Relaxed surfaces of FeAl5Co6 (P-3m1)

Miller indices refer to the conventional cell with roughly a = 4.0 Å, c = 9.8 Å. A slab's termination, or an adsorbate's site, needn't be the most stable one. Unless it was free, the lattice is the bulk crystal's, which may come from another functional.

A (11-20) slab (50 Al, 60 Co and 10 Fe atoms), relaxed in r2SCAN:
120
Lattice="6.9332 0 0 0 19.6765 0 0 0 22.1458" pbc="T T F"
Al 2.284 1.647 7.033
Al 4.624 3.286 7.023
Al 0 4.919 7.026
Al 2.309 6.552 7.023
Al 4.649 8.191 7.033
Al 2.284 11.486 7.033
Al 4.624 13.124 7.023
Al 0 14.757 7.026
Al 2.309 16.39 7.023
Al 4.649 18.029 7.033
Co 4.613 0.81 7.098
Co 6.928 2.447 7.085
Co 2.313 4.113 7.078
Co 4.621 5.725 7.078
Co 0.005 7.391 7.085
Co 2.32 9.028 7.098
Co 4.613 10.649 7.098
Co 6.928 12.285 7.085
Co 2.313 13.951 7.078
Co 4.621 15.563 7.078
Co 0.005 17.23 7.085
Co 2.32 18.866 7.098
Fe 0 0 7.155
Fe 0 9.838 7.155
Fe 3.467 0 9.056
Co 1.152 0.81 9.084
Al 5.766 1.645 9.073
Co 3.469 2.46 9.087
Al 1.158 3.29 9.052
Co 5.783 4.106 9.093
Al 3.467 4.919 9.054
Co 1.15 5.732 9.093
Al 5.775 6.549 9.052
Co 3.464 7.378 9.087
Al 1.167 8.193 9.073
Co 5.782 9.029 9.084
Fe 3.467 9.838 9.056
Co 1.152 10.648 9.084
Al 5.766 11.484 9.073
Co 3.469 12.298 9.087
Al 1.158 13.128 9.052
Co 5.783 13.944 9.093
Al 3.467 14.757 9.054
Co 1.15 15.57 9.093
Al 5.775 16.387 9.052
Co 3.464 17.217 9.087
Al 1.167 18.031 9.073
Co 5.782 18.867 9.084
Fe 0 0 11.073
Co 4.632 0.805 11.073
Al 2.325 1.626 11.073
Co 0.012 2.469 11.073
Al 4.625 3.282 11.073
Co 2.313 4.103 11.073
Al 0 4.919 11.073
Co 4.62 5.736 11.073
Al 2.308 6.557 11.073
Co 6.922 7.369 11.073
Al 4.608 8.212 11.073
Co 2.301 9.033 11.073
Fe 0 9.838 11.073
Co 4.632 10.644 11.073
Al 2.325 11.464 11.073
Co 0.012 12.307 11.073
Al 4.625 13.12 11.073
Co 2.313 13.941 11.073
Al 0 14.757 11.073
Co 4.62 15.574 11.073
Al 2.308 16.395 11.073
Co 6.922 17.207 11.073
Al 4.608 18.051 11.073
Co 2.301 18.871 11.073
Fe 3.467 0 13.09
Co 1.152 0.81 13.062
Al 5.766 1.645 13.073
Co 3.469 2.46 13.059
Al 1.158 3.29 13.094
Co 5.783 4.106 13.052
Al 3.467 4.919 13.091
Co 1.15 5.732 13.052
Al 5.775 6.549 13.094
Co 3.464 7.378 13.059
Al 1.167 8.193 13.073
Co 5.782 9.029 13.062
Fe 3.467 9.838 13.09
Co 1.152 10.648 13.062
Al 5.766 11.484 13.073
Co 3.469 12.298 13.059
Al 1.158 13.128 13.094
Co 5.783 13.944 13.052
Al 3.467 14.757 13.091
Co 1.15 15.57 13.052
Al 5.775 16.387 13.094
Co 3.464 17.217 13.059
Al 1.167 18.031 13.073
Co 5.782 18.867 13.062
Fe 0 0 14.99
Co 4.613 0.81 15.048
Co 2.32 9.028 15.048
Fe 0 9.838 14.99
Co 4.613 10.649 15.048
Co 2.32 18.866 15.048
Al 2.284 1.647 15.113
Co 6.928 2.447 15.061
Al 4.624 3.286 15.123
Co 2.313 4.113 15.068
Al 0 4.919 15.12
Co 4.621 5.725 15.068
Al 2.309 6.552 15.123
Co 0.005 7.391 15.061
Al 4.649 8.191 15.113
Al 2.284 11.486 15.113
Co 6.928 12.285 15.061
Al 4.624 13.124 15.123
Co 2.313 13.951 15.068
Al 0 14.757 15.12
Co 4.621 15.563 15.068
Al 2.309 16.39 15.123
Co 0.005 17.23 15.061
Al 4.649 18.029 15.113

A (11-20) slab with F added as an adsorbate (50 Al, 60 Co, 1 F and 10 Fe atoms), relaxed in r2SCAN with the first 72 atoms held:
121
Lattice="6.9332 0 0 0 19.6765 0 0 0 22.1458" pbc="T T F"
Co 4.613 0.81 5.848
Al 2.284 1.647 5.783
Co 6.928 2.447 5.835
Al 4.624 3.286 5.773
Co 2.313 4.113 5.828
Al 0 4.919 5.776
Co 4.621 5.725 5.828
Al 2.309 6.552 5.773
Co 0.005 7.391 5.835
Al 4.649 8.191 5.783
Co 2.32 9.028 5.848
Co 4.613 10.649 5.848
Al 2.284 11.486 5.783
Co 6.928 12.285 5.835
Al 4.624 13.124 5.773
Co 2.313 13.951 5.828
Al 0 14.757 5.776
Co 4.621 15.563 5.828
Al 2.309 16.39 5.773
Co 0.005 17.23 5.835
Al 4.649 18.029 5.783
Co 2.32 18.866 5.848
Fe 0 0 5.905
Fe 0 9.838 5.905
Fe 3.467 0 7.806
Co 1.152 0.81 7.834
Al 5.766 1.645 7.823
Co 3.469 2.46 7.837
Al 1.158 3.29 7.802
Co 5.783 4.106 7.843
Al 3.467 4.919 7.804
Co 1.15 5.732 7.843
Al 5.775 6.549 7.802
Co 3.464 7.378 7.837
Al 1.167 8.193 7.823
Co 5.782 9.029 7.834
Fe 3.467 9.838 7.806
Co 1.152 10.648 7.834
Al 5.766 11.484 7.823
Co 3.469 12.298 7.837
Al 1.158 13.128 7.802
Co 5.783 13.944 7.843
Al 3.467 14.757 7.804
Co 1.15 15.57 7.843
Al 5.775 16.387 7.802
Co 3.464 17.217 7.837
Al 1.167 18.031 7.823
Co 5.782 18.867 7.834
Fe 0 0 9.823
Co 4.632 0.805 9.823
Al 2.325 1.626 9.823
Co 0.012 2.469 9.823
Al 4.625 3.282 9.823
Co 2.313 4.103 9.823
Al 0 4.919 9.823
Co 4.62 5.736 9.823
Al 2.308 6.557 9.823
Co 6.922 7.369 9.823
Al 4.608 8.212 9.823
Co 2.301 9.033 9.823
Fe 0 9.838 9.823
Co 4.632 10.644 9.823
Al 2.325 11.464 9.823
Co 0.012 12.307 9.823
Al 4.625 13.12 9.823
Co 2.313 13.941 9.823
Al 0 14.757 9.823
Co 4.62 15.574 9.823
Al 2.308 16.395 9.823
Co 6.922 17.207 9.823
Al 4.608 18.051 9.823
Co 2.301 18.871 9.823
Fe 3.467 0.001 11.838
Co 1.153 0.812 11.809
Al 5.768 1.644 11.821
Co 3.471 2.459 11.806
Al 1.159 3.288 11.841
Co 5.785 4.102 11.803
Al 3.468 4.916 11.841
Co 1.151 5.731 11.801
Al 5.774 6.542 11.84
Co 3.473 7.372 11.805
Al 1.176 8.191 11.815
Co 5.79 9.029 11.819
Fe 3.467 9.832 11.836
Co 1.158 10.649 11.85
Al 5.775 11.476 11.822
Co 3.473 12.299 11.812
Al 1.161 13.124 11.843
Co 5.775 13.935 11.823
Al 3.468 14.771 11.83
Co 1.149 15.572 11.797
Al 5.773 16.392 11.843
Co 3.463 17.221 11.809
Al 1.164 18.033 11.82
Co 5.781 18.872 11.811
Fe 6.932 0.005 13.739
Co 4.614 0.813 13.794
Co 6.93 2.452 13.808
Co 2.312 4.103 13.814
Co 4.623 5.722 13.819
Co 0.015 7.38 13.804
Co 2.347 8.98 13.778
Fe 6.898 9.79 13.77
Co 4.594 10.659 13.783
Co 6.888 12.34 13.817
Co 2.303 13.994 13.782
Co 4.611 15.58 13.815
Co 6.928 17.254 13.81
Co 2.314 18.876 13.792
Al 2.286 1.646 13.86
Al 4.623 3.283 13.869
Al 0.004 4.915 13.87
Al 2.316 6.53 13.878
Al 4.659 8.183 13.872
Al 2.313 11.5 13.898
Al 4.582 13.145 13.888
Al 6.923 14.805 13.86
Al 2.3 16.416 13.872
Al 4.641 18.04 13.863
F 1.05 11.149 15.183

A (11-20) slab with F added as an adsorbate (50 Al, 60 Co, 1 F and 10 Fe atoms, net moment 0.2 μB), relaxed in r2SCAN with the first 72 atoms held:
121
Lattice="6.9332 0 0 0 19.6765 0 0 0 22.1458" pbc="T T F"
Co 4.613 0.81 5.848
Al 2.284 1.647 5.783
Co 6.928 2.447 5.835
Al 4.624 3.286 5.773
Co 2.313 4.113 5.828
Al 0 4.919 5.776
Co 4.621 5.725 5.828
Al 2.309 6.552 5.773
Co 0.005 7.391 5.835
Al 4.649 8.191 5.783
Co 2.32 9.028 5.848
Co 4.613 10.649 5.848
Al 2.284 11.486 5.783
Co 6.928 12.285 5.835
Al 4.624 13.124 5.773
Co 2.313 13.951 5.828
Al 0 14.757 5.776
Co 4.621 15.563 5.828
Al 2.309 16.39 5.773
Co 0.005 17.23 5.835
Al 4.649 18.029 5.783
Co 2.32 18.866 5.848
Fe 0 0 5.905
Fe 0 9.838 5.905
Fe 3.467 0 7.806
Co 1.152 0.81 7.834
Al 5.766 1.645 7.823
Co 3.469 2.46 7.837
Al 1.158 3.29 7.802
Co 5.783 4.106 7.843
Al 3.467 4.919 7.804
Co 1.15 5.732 7.843
Al 5.775 6.549 7.802
Co 3.464 7.378 7.837
Al 1.167 8.193 7.823
Co 5.782 9.029 7.834
Fe 3.467 9.838 7.806
Co 1.152 10.648 7.834
Al 5.766 11.484 7.823
Co 3.469 12.298 7.837
Al 1.158 13.128 7.802
Co 5.783 13.944 7.843
Al 3.467 14.757 7.804
Co 1.15 15.57 7.843
Al 5.775 16.387 7.802
Co 3.464 17.217 7.837
Al 1.167 18.031 7.823
Co 5.782 18.867 7.834
Fe 0 0 9.823
Co 4.632 0.805 9.823
Al 2.325 1.626 9.823
Co 0.012 2.469 9.823
Al 4.625 3.282 9.823
Co 2.313 4.103 9.823
Al 0 4.919 9.823
Co 4.62 5.736 9.823
Al 2.308 6.557 9.823
Co 6.922 7.369 9.823
Al 4.608 8.212 9.823
Co 2.301 9.033 9.823
Fe 0 9.838 9.823
Co 4.632 10.644 9.823
Al 2.325 11.464 9.823
Co 0.012 12.307 9.823
Al 4.625 13.12 9.823
Co 2.313 13.941 9.823
Al 0 14.757 9.823
Co 4.62 15.574 9.823
Al 2.308 16.395 9.823
Co 6.922 17.207 9.823
Al 4.608 18.051 9.823
Co 2.301 18.871 9.823
Fe 3.465 0.004 11.838
Co 1.15 0.813 11.811
Al 5.765 1.645 11.823
Co 3.468 2.462 11.809
Al 1.157 3.29 11.842
Co 5.783 4.104 11.802
Al 3.468 4.918 11.839
Co 1.153 5.73 11.803
Al 5.78 6.548 11.843
Co 3.467 7.371 11.805
Al 1.169 8.19 11.817
Co 5.79 9.023 11.809
Co 1.158 10.649 11.81
Al 5.768 11.483 11.824
Al 1.152 13.127 11.835
Co 5.775 13.95 11.804
Al 3.459 14.763 11.83
Co 1.136 15.576 11.797
Al 5.769 16.394 11.84
Co 3.458 17.222 11.809
Al 1.161 18.036 11.821
Co 5.778 18.871 11.812
Fe 3.472 9.838 11.85
Co 3.469 12.299 11.858
Fe 6.928 0.001 13.743
Fe 0.032 9.839 13.733
Co 4.609 0.81 13.796
Co 6.925 2.451 13.81
Co 2.31 4.115 13.814
Co 4.626 5.715 13.813
Co 0.016 7.387 13.812
Al 4.654 8.163 13.848
Co 2.326 9.021 13.785
Co 4.666 10.594 13.801
Co 0.015 12.286 13.806
Co 2.254 14.024 13.784
Co 4.601 15.565 13.8
Co 6.925 17.241 13.812
Co 2.314 18.886 13.793
Al 2.281 1.657 13.86
Al 4.62 3.284 13.874
Al 0 4.917 13.872
Al 2.317 6.548 13.873
Al 2.292 11.48 13.909
Al 4.612 13.143 13.903
Al 6.888 14.772 13.881
Al 2.298 16.429 13.877
Al 4.64 18.031 13.865
F 3.628 12.072 15.201
